Relaxed structures from a DFT study of one Au atom on free-standing graphene with a Stone-Wales defect

They can include metastable forms and reference structures, such as a clean host or a free molecule. Learned potentials proposed many of the starting structures, and made any amorphous part.

A slab (AuC72, net moment 1 μB), relaxed in r2SCAN+rVV10:
73
Lattice="14.7285 0 0 -7.3642 12.7552 0 0 0 14" pbc="T T F"
C 5.481 8.061 5.37
C 6.715 8.736 5.366
C 4.239 8.779 5.371
C 6.658 10.109 5.36
C 4.206 10.184 5.366
C 5.424 10.822 5.36
C 5.522 6.68 5.564
C 3.022 8.124 5.566
C 7.965 8.104 5.582
C 3.034 10.951 5.582
C 4.299 6.019 5.74
C 6.773 5.986 5.673
C 3.061 6.734 5.742
C 7.999 6.689 5.679
C 1.796 8.86 5.676
C 1.791 10.273 5.681
C 7.727 10.936 5.687
C 5.606 12.161 5.687
C 6.797 4.583 5.846
C 9.231 5.992 5.847
C 9.134 8.894 5.77
C 0.572 10.991 5.85
C 3.133 12.358 5.769
C 9.258 0.324 5.9
C 11.798 0.257 5.87
C 8.033 3.87 5.922
C 9.265 4.569 5.931
C 10.428 6.739 5.923
C -4.351 8.18 5.903
C 0.569 8.18 5.851
C -0.667 8.893 5.927
C -5.679 10.347 5.872
C -0.678 10.309 5.935
C 7.043 12.202 5.936
C 0.62 12.401 5.923
C 6.748 0.359 6.039
C 9.286 1.735 5.98
C 6.796 1.772 6.044
C 10.547 2.416 6.045
C 8.045 2.454 5.987
C 5.566 3.902 5.972
C 10.504 3.852 6.044
C 4.339 4.636 5.968
C -3.065 6.025 6.04
C 1.843 6.077 5.971
C -1.866 6.773 6.048
C 0.594 6.772 5.976
C -1.899 8.195 5.992
C -3.143 8.91 5.985
C -3.184 10.343 6.049
C -1.918 11.024 6.047
C 11.801 1.685 6.1
C 5.574 2.496 6.1
C 11.711 4.583 6.107
C -0.627 6.076 6.104
C -4.443 11.064 6.102
C -1.889 12.435 6.107
C 4.239 0.404 6.244
C -1.772 3.874 6.244
C 3.127 3.988 6.194
C 1.888 4.703 6.194
C 4.335 1.821 6.253
C 13.035 2.417 6.306
C -0.592 4.666 6.254
C -4.427 12.498 6.307
C 3.164 2.598 6.354
C 0.666 4.04 6.354
C 1.784 0.596 6.525
C -0.378 1.844 6.524
C 1.954 1.964 6.528
C 0.723 2.675 6.528
C 0.277 0.481 6.624
Au 7.329 12.703 8.64

A slab (AuC72, net moment 1 μB), relaxed in r2SCAN+rVV10:
73
Lattice="14.7285 0 0 -7.3642 12.7552 0 0 0 14" pbc="T T F"
C 5.473 8.047 5.514
C 6.705 8.717 5.489
C 4.23 8.764 5.511
C 6.646 10.09 5.482
C 4.194 10.166 5.482
C 5.412 10.801 5.478
C 5.517 6.67 5.732
C 3.015 8.114 5.727
C 7.959 8.093 5.685
C 3.024 10.939 5.672
C 6.768 5.979 5.823
C 7.995 6.68 5.794
C 1.79 8.852 5.814
C 9.13 8.885 5.843
C 1.782 10.264 5.78
C 7.721 10.917 5.763
C 5.589 12.145 5.763
C 3.124 12.347 5.841
C 11.794 0.231 5.943
C 9.229 5.986 5.947
C -5.684 10.341 5.919
C 0.565 10.986 5.934
C 9.251 0.317 5.98
C 8.031 3.865 6.045
C 6.794 4.579 6.007
C 9.262 4.563 6.032
C 4.298 6.017 5.955
C 3.059 6.732 5.954
C 10.426 6.733 6.016
C -4.353 8.174 5.981
C 0.564 8.175 6.002
C -0.672 8.889 6.038
C -0.684 10.305 6.018
C 7.046 12.208 5.96
C 0.615 12.397 6.004
C 6.744 0.356 6.134
C 9.278 1.731 6.068
C 8.04 2.45 6.095
C 10.53 2.417 6.145
C 10.502 3.847 6.134
C -3.067 6.019 6.15
C -1.904 8.191 6.098
C -3.147 8.908 6.059
C -3.188 10.342 6.1
C -1.925 11.022 6.111
C -4.447 11.067 6.125
C 6.792 1.767 6.165
C 5.567 3.902 6.171
C 4.343 4.641 6.212
C 11.712 4.579 6.214
C 1.846 6.083 6.213
C -1.869 6.769 6.176
C 0.594 6.774 6.173
C -1.893 12.434 6.19
C 4.236 0.403 6.338
C 11.797 1.667 6.263
C 5.574 2.493 6.269
C -0.63 6.077 6.278
C -4.433 12.502 6.329
C 0.309 0.536 6.394
C 4.337 1.82 6.421
C 13.055 2.419 6.377
C -1.767 3.874 6.361
C -0.591 4.668 6.432
C 1.774 0.607 6.516
C -0.355 1.841 6.525
C 3.135 3.998 6.473
C 1.895 4.715 6.475
C 3.174 2.602 6.589
C 0.668 4.05 6.596
C 1.96 1.967 6.691
C 0.73 2.681 6.693
Au 11.652 1.43 8.522

A slab (AuC72, net moment 1 μB), relaxed in r2SCAN+rVV10:
73
Lattice="14.7285 0 0 -7.3642 12.7552 0 0 0 14" pbc="T T F"
C 6.638 10.088 5.324
C 5.405 10.8 5.339
C 5.463 8.043 5.424
C 6.694 8.713 5.366
C 4.221 8.759 5.429
C 4.187 10.161 5.381
C 7.949 8.088 5.548
C 5.507 6.666 5.644
C 3.019 10.934 5.57
C 7.72 10.919 5.564
C 5.587 12.15 5.595
C 6.758 5.974 5.717
C 7.984 6.675 5.668
C 3.008 8.107 5.653
C 1.783 8.845 5.734
C 9.123 8.881 5.685
C -5.69 10.338 5.743
C 1.778 10.258 5.689
C 3.12 12.347 5.706
C 11.786 0.247 5.767
C 9.244 0.314 5.837
C 9.218 5.981 5.806
C -4.362 8.17 5.828
C 0.559 10.98 5.827
C 7.046 12.216 5.759
C 9.273 1.727 5.905
C 10.534 2.41 5.94
C 8.021 3.86 5.909
C 6.784 4.573 5.893
C 9.252 4.559 5.885
C 4.289 6.01 5.869
C 3.049 6.724 5.872
C 10.416 6.729 5.866
C 0.557 8.165 5.911
C -3.154 8.901 5.914
C -0.68 8.882 5.931
C -0.691 10.298 5.905
C 0.608 12.392 5.878
C 6.737 0.35 6.004
C 11.793 1.685 5.97
C 6.784 1.761 6.037
C 8.032 2.444 5.956
C 10.494 3.842 5.964
C -3.077 6.015 6.001
C -1.879 6.76 6.047
C -1.912 8.183 5.971
C -3.196 10.336 5.954
C -1.932 11.016 5.981
C -4.454 11.063 5.965
C 5.557 3.896 6.065
C 4.333 4.633 6.116
C 11.7 4.574 6.052
C 1.834 6.069 6.119
C 0.584 6.763 6.08
C -1.901 12.428 6.059
C 4.228 0.396 6.208
C 13.008 2.413 6.217
C 5.564 2.485 6.152
C -1.787 3.862 6.22
C -0.642 6.061 6.171
C -4.44 12.494 6.189
C 0.31 0.505 6.282
C 4.326 1.812 6.302
C -0.607 4.655 6.332
C 1.764 0.593 6.397
C 3.123 3.987 6.375
C 1.882 4.698 6.376
C 3.161 2.591 6.485
C 0.654 4.029 6.514
C -0.401 1.797 6.593
C 1.944 1.957 6.606
C 0.721 2.667 6.67
Au 13.917 1.369 8.676

A slab (AuC72, net moment 1 μB), relaxed in r2SCAN+rVV10:
73
Lattice="14.7285 0 0 -7.3642 12.7552 0 0 0 14" pbc="T T F"
C 6.707 8.723 5.329
C 6.65 10.098 5.314
C 4.199 10.171 5.344
C 5.417 10.81 5.33
C 5.474 8.051 5.358
C 4.232 8.768 5.364
C 7.96 8.096 5.517
C 3.03 10.942 5.538
C 6.768 5.98 5.649
C 5.517 6.671 5.563
C 7.995 6.682 5.623
C 3.016 8.113 5.572
C 1.787 10.265 5.643
C 7.729 10.926 5.576
C 5.598 12.156 5.607
C 1.792 8.851 5.667
C 9.132 8.888 5.674
C -5.681 10.344 5.748
C 3.131 12.354 5.694
C 9.255 0.32 5.822
C 11.796 0.253 5.772
C 6.794 4.579 5.828
C 4.297 6.014 5.776
C 9.228 5.988 5.775
C 3.057 6.728 5.78
C 10.426 6.735 5.846
C -4.352 8.176 5.814
C 0.566 8.171 5.848
C 0.569 10.986 5.794
C 7.055 12.22 5.783
C 9.284 1.733 5.89
C 10.544 2.417 5.933
C 8.042 2.45 5.924
C 10.503 3.849 5.95
C 8.031 3.866 5.867
C 9.261 4.565 5.855
C -1.903 8.19 5.94
C -3.145 8.908 5.899
C -0.67 8.888 5.888
C -3.186 10.342 5.945
C -0.681 10.304 5.874
C 0.618 12.398 5.856
C 6.747 0.356 5.981
C 11.803 1.691 5.975
C 6.794 1.768 6.003
C 5.566 3.902 5.994
C 4.341 4.638 6.031
C 11.709 4.581 6.037
C -3.068 6.022 5.981
C 1.844 6.074 6.036
C -1.869 6.767 6.016
C 0.594 6.769 6.011
C -1.922 11.022 5.964
C -4.444 11.069 5.969
C -1.89 12.434 6.041
C 5.573 2.492 6.102
C -0.631 6.068 6.125
C 4.238 0.402 6.191
C 13.018 2.42 6.219
C -1.777 3.87 6.206
C -4.429 12.501 6.189
C 0.32 0.511 6.302
C 4.336 1.82 6.264
C 3.132 3.994 6.302
C -0.596 4.664 6.297
C 1.892 4.705 6.304
C 1.776 0.601 6.402
C 3.172 2.601 6.439
C 0.667 4.038 6.47
C -0.389 1.808 6.598
C 1.957 1.968 6.587
C 0.734 2.679 6.65
Au -0.789 1.402 8.686

A slab (AuC72, net moment 1 μB), relaxed in r2SCAN+rVV10:
73
Lattice="14.7285 0 0 -7.3642 12.7552 0 0 0 14" pbc="T T F"
C 6.75 0.355 5.74
C 9.203 0.355 5.738
C 6.75 1.772 5.738
C 9.204 1.772 5.737
C 5.523 2.481 5.743
C 7.977 2.481 5.735
C 10.431 2.481 5.74
C -1.843 3.899 5.746
C 3.068 3.899 5.748
C 5.523 3.898 5.739
C 7.977 3.897 5.734
C 10.431 3.898 5.736
C -0.616 4.606 5.748
C 1.84 4.606 5.749
C 4.295 4.607 5.741
C 6.749 4.606 5.735
C 9.204 4.606 5.734
C 11.658 4.607 5.738
C -3.069 6.023 5.737
C -0.615 6.023 5.741
C 1.84 6.023 5.742
C 4.295 6.023 5.739
C 6.749 6.023 5.738
C 9.204 6.023 5.737
C -1.842 6.732 5.739
C 0.612 6.732 5.741
C 3.067 6.732 5.74
C 5.522 6.731 5.739
C 7.977 6.731 5.741
C 10.431 6.731 5.738
C -4.296 8.148 5.745
C -1.842 8.149 5.741
C 0.613 8.149 5.739
C 3.067 8.149 5.741
C 5.521 8.148 5.746
C -3.07 8.858 5.747
C -0.615 8.858 5.74
C 1.84 8.858 5.74
C 4.294 8.857 5.747
C -0.615 10.275 5.741
C 1.84 10.275 5.741
C -1.842 10.984 5.748
C 0.612 10.984 5.739
C 3.067 10.984 5.746
C -1.841 12.401 5.747
C 0.613 12.401 5.738
C 3.066 12.401 5.745
C 1.85 0.361 5.819
C 4.297 0.355 5.759
C 11.656 0.355 5.756
C 14.103 0.361 5.818
C -0.617 1.775 5.781
C 1.842 1.775 5.783
C 4.296 1.772 5.755
C 11.658 1.772 5.752
C 0.612 2.482 5.776
C 3.069 2.482 5.759
C 12.884 2.482 5.756
C 0.613 3.897 5.756
C 7.977 8.148 5.753
C 6.749 8.855 5.757
C 9.204 8.855 5.757
C -5.523 10.271 5.782
C -3.07 10.275 5.756
C 4.295 10.275 5.755
C 6.748 10.271 5.781
C -4.296 10.983 5.776
C 5.521 10.983 5.775
C 7.977 10.971 5.818
C -4.293 12.402 5.783
C 5.518 12.402 5.78
C -6.752 12.401 5.898
Au -6.755 12.391 8.266

A slab (AuC72, net moment 1 μB), relaxed in r2SCAN+rVV10:
73
Lattice="14.7285 0 0 -7.3642 12.7552 0 0 0 14" pbc="T T F"
C 7.45 12.07 5.233
C -6.609 12.354 6.322
C 1.873 0.393 6.799
C 7.976 10.943 6.809
C -5.518 10.258 6.888
C -4.296 10.987 6.874
C -4.29 12.42 6.908
C 4.294 0.369 7.046
C 1.836 1.779 6.999
C -3.076 8.868 7.038
C 9.205 8.857 7.042
C -3.077 10.287 6.979
C -1.847 10.998 7.048
C 4.29 1.785 7.076
C 0.595 2.501 7.146
C 3.063 2.492 7.063
C 5.517 2.496 7.135
C 0.602 3.921 7.105
C 3.061 3.912 7.085
C 5.515 3.91 7.143
C 1.833 4.625 7.063
C 4.286 4.62 7.108
C -0.622 6.042 7.111
C 1.833 6.039 7.062
C 4.286 6.039 7.097
C 6.743 6.037 7.143
C -1.85 6.747 7.116
C 0.603 6.748 7.07
C 3.062 6.747 7.072
C 5.515 6.748 7.117
C 7.969 6.742 7.13
C 10.426 6.741 7.14
C -4.297 8.155 7.076
C -1.849 8.162 7.073
C 0.604 8.165 7.072
C 3.061 8.167 7.079
C 5.515 8.164 7.113
C 7.97 8.159 7.081
C -0.621 8.872 7.071
C 1.831 8.874 7.092
C 4.286 8.873 7.095
C 6.745 8.871 7.098
C -0.623 10.29 7.088
C 6.751 10.294 7.067
C 0.602 10.998 7.15
C -1.845 12.413 7.087
C 6.743 0.368 7.159
C 6.743 1.786 7.182
C 7.969 2.493 7.247
C 7.968 3.911 7.224
C -0.625 4.624 7.159
C 6.743 4.619 7.172
C 9.198 4.618 7.229
C 11.647 4.623 7.238
C -3.077 6.037 7.162
C 9.198 6.033 7.166
C 1.829 10.288 7.157
C 4.28 10.291 7.175
C 3.053 10.996 7.24
C 0.602 12.414 7.194
C 9.19 0.37 7.288
C 9.193 1.783 7.321
C -1.853 3.921 7.256
C 10.425 3.912 7.287
C 5.51 10.996 7.289
C 3.047 12.409 7.349
C -0.613 1.87 7.429
C 10.427 2.49 7.379
C 12.879 2.509 7.415
C 11.633 0.358 7.55
C 11.644 1.788 7.498
C 5.415 12.323 7.708
Au 14.292 0.28 8.767

A slab (AuC72, net moment 1 μB), relaxed in r2SCAN+rVV10:
73
Lattice="14.7285 0 0 -7.3642 12.7552 0 0 0 14" pbc="T T F"
C 4.296 0.354 5.749
C 6.749 0.354 5.742
C 9.203 0.354 5.747
C 6.75 1.771 5.742
C 9.204 1.771 5.748
C 5.522 2.48 5.745
C 7.977 2.48 5.743
C 3.067 3.898 5.75
C 5.522 3.897 5.744
C 7.977 3.897 5.743
C 10.432 3.898 5.747
C 1.841 4.607 5.748
C 4.295 4.606 5.745
C 6.749 4.606 5.743
C 9.204 4.606 5.743
C 11.658 4.607 5.746
C -3.069 6.024 5.741
C -0.615 6.024 5.744
C 1.84 6.024 5.743
C 4.295 6.023 5.743
C 6.75 6.023 5.744
C 9.204 6.023 5.741
C -1.842 6.732 5.74
C 0.613 6.732 5.741
C 3.067 6.732 5.742
C 5.522 6.732 5.745
C 7.977 6.732 5.744
C 10.431 6.732 5.74
C -4.296 8.149 5.742
C -1.842 8.149 5.739
C 0.613 8.149 5.739
C 3.067 8.149 5.743
C 7.977 8.149 5.75
C -3.069 8.858 5.741
C -0.615 8.858 5.739
C 1.84 8.858 5.742
C 4.294 8.857 5.748
C 9.205 8.857 5.748
C -3.069 10.274 5.745
C -0.615 10.275 5.74
C 1.839 10.274 5.745
C -1.842 10.984 5.742
C 0.612 10.983 5.742
C -1.841 12.401 5.743
C 0.612 12.401 5.742
C 1.844 0.354 5.782
C 11.655 0.354 5.78
C -0.615 1.784 5.818
C 1.841 1.772 5.776
C 4.295 1.771 5.75
C 11.658 1.772 5.774
C 0.614 2.484 5.781
C 3.067 2.48 5.757
C 10.432 2.48 5.755
C 12.885 2.484 5.78
C -1.842 3.9 5.757
C 0.613 3.9 5.758
C -0.615 4.608 5.754
C 5.522 8.149 5.75
C 6.749 8.858 5.757
C -5.522 10.273 5.758
C 4.293 10.273 5.758
C 6.75 10.274 5.776
C -4.296 10.983 5.755
C 3.066 10.983 5.754
C 5.519 10.98 5.781
C 7.979 10.98 5.781
C -6.741 12.395 5.818
C -4.294 12.4 5.759
C 3.065 12.4 5.757
C 5.511 12.395 5.817
C 14.114 0.354 5.898
Au 14.109 0.356 8.261

A slab (AuC72, net moment 1 μB), relaxed in r2SCAN+rVV10:
73
Lattice="14.7285 0 0 -7.3642 12.7552 0 0 0 14" pbc="T T F"
C 0.611 0.199 5.22
C -6.65 12.278 6.333
C 1.877 0.374 6.759
C -5.536 10.26 6.945
C 7.958 10.936 6.867
C -4.3 10.981 6.876
C -4.279 12.405 6.861
C 4.296 0.356 7.016
C 1.823 1.763 7
C -3.083 10.277 6.982
C -1.853 10.987 7.037
C 6.74 0.357 7.145
C 4.283 1.775 7.057
C 3.052 2.479 7.064
C 5.509 2.484 7.126
C 3.051 3.898 7.108
C 1.824 4.613 7.105
C 4.277 4.606 7.127
C 1.824 6.026 7.1
C 4.278 6.026 7.126
C 0.596 6.736 7.108
C 3.054 6.735 7.103
C 5.507 6.735 7.149
C -4.308 8.149 7.106
C 5.507 8.15 7.144
C 7.963 8.149 7.127
C -1.857 8.152 7.095
C 0.597 8.153 7.094
C 3.053 8.154 7.102
C -3.083 8.858 7.059
C -0.628 8.86 7.085
C 1.824 8.862 7.106
C 4.279 8.86 7.115
C 6.738 8.857 7.137
C 9.193 8.853 7.086
C -0.628 10.278 7.085
C 6.743 10.276 7.102
C 0.597 10.986 7.143
C -1.846 12.401 7.068
C 6.737 1.774 7.172
C 0.588 2.487 7.204
C 7.961 2.482 7.247
C 0.595 3.907 7.166
C 5.507 3.898 7.151
C 7.96 3.9 7.237
C -0.632 4.614 7.22
C 6.735 4.607 7.189
C -3.086 6.03 7.197
C -0.63 6.031 7.157
C 6.735 6.025 7.175
C 9.189 6.024 7.198
C -1.858 6.737 7.153
C 7.961 6.73 7.168
C 10.417 6.734 7.171
C 1.822 10.276 7.156
C 4.271 10.279 7.174
C 3.047 10.986 7.23
C 0.599 12.404 7.183
C 9.185 0.359 7.28
C 9.185 1.773 7.321
C -1.862 3.915 7.314
C 10.416 3.903 7.316
C 9.189 4.608 7.254
C 11.638 4.615 7.279
C 5.502 10.985 7.278
C 3.043 12.4 7.336
C 10.418 2.481 7.396
C 11.628 0.349 7.536
C 11.634 1.78 7.519
C -0.623 1.867 7.503
C 12.869 2.503 7.475
C 5.414 12.319 7.674
Au 14.276 0.247 8.78

A slab (AuC72, net moment 1 μB), relaxed in r2SCAN+rVV10:
73
Lattice="14.7285 0 0 -7.3642 12.7552 0 0 0 14" pbc="T T F"
C 1.338 0.036 5.818
C 8.011 11.594 5.813
Au 14.09 0.377 5.966
C 7.951 10.69 6.848
C 2.082 0.528 6.867
C -0.658 2.029 7.072
C 5.278 12.313 7.053
C 1.886 1.881 7.335
C 6.679 10.181 7.307
C 0.607 2.582 7.383
C -5.532 10.21 7.386
C 5.431 10.938 7.355
C -4.246 12.441 7.401
C 11.573 0.345 7.497
C 12.852 2.559 7.513
C -4.32 10.997 7.479
C 11.619 1.795 7.583
C 4.29 0.374 7.795
C 3.052 2.526 7.796
C 0.596 3.942 7.825
C 6.702 8.847 7.765
C 9.185 8.849 7.773
C -3.114 10.3 7.823
C 4.248 10.266 7.795
C 3.017 12.409 7.834
C 4.279 1.798 7.89
C 10.418 2.487 7.875
C -1.875 3.935 7.857
C -0.64 4.635 7.94
C 7.946 8.148 7.861
C 3.028 10.989 7.911
C 9.168 0.367 7.991
C 9.181 1.782 7.992
C 3.043 3.927 8.026
C 10.409 3.911 7.997
C 1.815 4.634 8.027
C 11.629 4.629 8.005
C -4.323 8.16 7.966
C 5.483 8.154 7.997
C -3.106 8.882 7.964
C 4.257 8.865 7.999
C -1.882 11.002 7.967
C -1.866 12.417 7.978
C 6.721 0.37 8.077
C 6.725 1.786 8.097
C 5.494 2.496 8.074
C 7.955 2.492 8.094
C 5.495 3.914 8.145
C 7.953 3.91 8.119
C 9.182 4.617 8.09
C -3.099 6.043 8.087
C -0.645 6.045 8.103
C 6.721 6.038 8.129
C 9.179 6.036 8.085
C 5.492 6.747 8.135
C 7.948 6.748 8.051
C 10.402 6.748 8.071
C -1.875 6.755 8.113
C -1.879 8.174 8.092
C 3.033 8.166 8.141
C -0.651 8.878 8.124
C 1.805 8.875 8.145
C -0.655 10.294 8.087
C 1.806 10.29 8.08
C 0.576 10.999 8.098
C 0.581 12.415 8.077
C 4.267 4.624 8.153
C 6.724 4.62 8.159
C 1.808 6.045 8.159
C 4.264 6.041 8.186
C 3.037 6.75 8.187
C 0.58 6.753 8.161
C 0.577 8.17 8.172

A slab (AuC72), relaxed in r2SCAN+rVV10:
73
Lattice="14.7285 0 0 -7.3642 12.7552 0 0 0 14" pbc="T T F"
C 6.157 11.544 5.623
C 7.63 11.552 5.816
C 0.714 0.084 6.112
Au 13.483 0.578 6.419
C 5.636 10.526 6.457
C 7.993 10.47 6.642
C 1.818 0.502 6.897
C 6.778 9.83 6.945
C 4.342 10.205 7.037
C -5.53 10.146 7.249
C 3.14 11.037 7.21
C -4.352 12.439 7.161
C 11.628 0.615 7.311
C -4.34 10.99 7.271
C 3.122 12.512 7.344
C 1.777 1.859 7.412
C 4.24 0.384 7.462
C 1.894 10.342 7.479
C -0.732 2.053 7.579
C 4.297 8.852 7.552
C -3.108 10.319 7.583
C -1.861 11.029 7.58
C 0.635 11.042 7.562
C -1.875 12.442 7.555
C 0.618 12.456 7.614
C 6.729 0.395 7.677
C 9.226 0.412 7.65
C 4.237 1.798 7.662
C 3.001 2.515 7.712
C 0.546 2.6 7.665
C 6.74 8.691 7.687
C 1.851 8.923 7.678
C -0.613 10.335 7.655
C 5.482 8.092 7.826
C 3.061 8.192 7.773
C 9.191 8.835 7.828
C -0.621 8.929 7.827
C 6.708 1.798 7.861
C 9.176 1.812 7.946
C 11.584 1.911 7.852
C 5.467 2.493 7.883
C 0.615 8.231 7.865
C -3.094 8.919 7.879
C 7.936 2.501 8.044
C 12.821 2.659 7.991
C 3.012 3.922 7.958
C 0.576 3.985 8.011
C 1.808 4.67 8.03
C 0.601 6.822 8.049
C 3.047 6.781 7.992
C 7.974 8.102 8.001
C -1.857 8.231 7.995
C 10.374 2.554 8.118
C 5.47 3.9 8.079
C 4.242 4.613 8.071
C 4.246 6.03 8.089
C 1.817 6.09 8.052
C 5.474 6.717 8.113
C -4.314 8.191 8.057
C 7.935 3.907 8.247
C 6.7 4.606 8.234
C -0.635 4.706 8.209
C -0.629 6.124 8.196
C -1.86 6.825 8.211
C -1.88 4.024 8.275
C 10.39 3.957 8.342
C 6.706 6.021 8.258
C -3.094 6.11 8.342
C 7.95 6.728 8.277
C 10.403 6.793 8.308
C 9.162 4.636 8.368
C 11.616 4.701 8.377
C 9.18 6.052 8.371
